Relaxed structures from a DFT study of these cases:
- HfCl4 adsorbed on a full inhibitor layer of iodoethane (bound by EtI → C2H4* + I* + ½ H2; 2.5 per nm²) on bare Ru(0001)
- the reaction HfCl4 → HfCl3* + Cl* at a full inhibitor layer of iodoethane (bound by EtI → C2H4* + I* + ½ H2; 2.5 per nm²) on bare Ru(0001)
- the reaction [I]* + HfCl4 → Cl* + [I]HfCl3 at a full inhibitor layer of iodoethane (bound by EtI → C2H4* + I* + ½ H2; 2.5 per nm²) on bare Ru(0001)
- HfCl4 adsorbed on a full inhibitor layer of iodoethane (bound by EtI → C2H4* + I* + ½ H2; 2.5 per nm²), less one molecule per cell, on bare Ru(0001)
- the reaction HfCl4 → HfCl3* + Cl* at a full inhibitor layer of iodoethane (bound by EtI → C2H4* + I* + ½ H2; 2.5 per nm²), less one molecule per cell, on bare Ru(0001)

They can include metastable forms and reference structures, such as a clean host or a free molecule. Learned potentials proposed many of the starting structures, and made any amorphous part.

A slab (C6H12I3Ru100), relaxed in r2SCAN+rVV10 with the first 50 atoms held:
121
Lattice="13.485 0 0 -6.7425 11.6784 0 0 0 22.5" pbc="T T F"
Ru 0 1.557 6
Ru 2.697 1.557 6
Ru 5.394 1.557 6
Ru 8.091 1.557 6
Ru 10.788 1.557 6
Ru -1.349 3.893 6
Ru 1.348 3.893 6
Ru 4.045 3.893 6
Ru 6.742 3.893 6
Ru 9.439 3.893 6
Ru -2.697 6.229 6
Ru 0 6.229 6
Ru 2.697 6.229 6
Ru 5.394 6.229 6
Ru 8.091 6.229 6
Ru -4.046 8.564 6
Ru -1.349 8.564 6
Ru 1.348 8.564 6
Ru 4.045 8.564 6
Ru 6.742 8.564 6
Ru -5.394 10.9 6
Ru -2.697 10.9 6
Ru 0 10.9 6
Ru 2.697 10.9 6
Ru 5.394 10.9 6
Ru 1.348 0.779 8.126
Ru 4.045 0.779 8.126
Ru 6.742 0.779 8.126
Ru 9.439 0.779 8.126
Ru 12.136 0.779 8.126
Ru 0 3.114 8.126
Ru 2.697 3.114 8.126
Ru 5.394 3.114 8.126
Ru 8.091 3.114 8.126
Ru 10.788 3.114 8.126
Ru -1.349 5.45 8.126
Ru 1.348 5.45 8.126
Ru 4.045 5.45 8.126
Ru 6.742 5.45 8.126
Ru 9.439 5.45 8.126
Ru -2.697 7.786 8.126
Ru 0 7.786 8.126
Ru 2.697 7.786 8.126
Ru 5.394 7.786 8.126
Ru 8.091 7.786 8.126
Ru -4.046 10.121 8.126
Ru -1.349 10.121 8.126
Ru 1.348 10.121 8.126
Ru 4.045 10.121 8.126
Ru 6.742 10.121 8.126
Ru 0.008 1.564 10.246
Ru 10.787 1.553 10.243
Ru 1.339 3.9 10.211
Ru 8.09 6.228 10.249
Ru 1.361 8.568 10.241
Ru -2.688 10.904 10.215
Ru 0.013 10.883 10.247
Ru 5.395 10.894 10.246
Ru 8.101 1.547 10.261
Ru 2.705 1.563 10.271
Ru 5.391 1.555 10.252
Ru -1.354 3.868 10.25
Ru 4.033 3.886 10.254
Ru 6.739 3.895 10.261
Ru 9.453 3.888 10.264
Ru -2.699 6.222 10.255
Ru 0.01 6.23 10.256
Ru 2.695 6.222 10.254
Ru 5.386 6.223 10.253
Ru -4.051 8.581 10.268
Ru -1.343 8.571 10.263
Ru 4.045 8.56 10.259
Ru 6.743 8.563 10.253
Ru -5.383 10.889 10.251
Ru 2.7 10.9 10.252
Ru 1.33 0.76 12.29
Ru 4.033 0.764 12.298
Ru 6.777 0.758 12.299
Ru 9.463 0.757 12.296
Ru -0.001 3.126 12.31
Ru 5.391 3.109 12.304
Ru 8.11 3.085 12.301
Ru 10.806 3.097 12.292
Ru -1.362 5.435 12.297
Ru 9.435 5.431 12.317
Ru 1.379 5.45 12.309
Ru 4.063 5.477 12.289
Ru 6.726 5.463 12.313
Ru -2.679 7.769 12.285
Ru 0.03 7.786 12.31
Ru 2.722 7.787 12.301
Ru 5.35 7.791 12.292
Ru 8.078 7.785 12.306
Ru -1.332 10.124 12.31
Ru 1.37 10.107 12.293
Ru 4.013 10.086 12.29
Ru 6.722 10.112 12.311
Ru 12.138 0.763 12.393
Ru 2.71 3.109 12.412
Ru -4.037 10.112 12.426
C 13.303 0.058 14.102
C 1.459 3.86 14.05
C -2.754 10.82 14.055
H 4.029 0.227 14.335
H 0.482 3.373 14.324
H 1.397 4.957 14.3
H -1.749 10.354 14.286
H 0.771 0.57 14.373
H 6.631 10.646 14.35
C 12.083 0.718 14.53
C 2.658 3.197 14.535
C -3.901 10.081 14.547
I 6.768 2.269 14.555
I 8.045 6.241 14.561
I -1.304 6.98 14.552
H 11.299 0.094 14.947
H 12.162 1.697 14.993
H 2.541 2.235 15.025
H 3.43 3.823 14.973
H -3.719 9.098 14.968
H -4.674 10.641 15.063
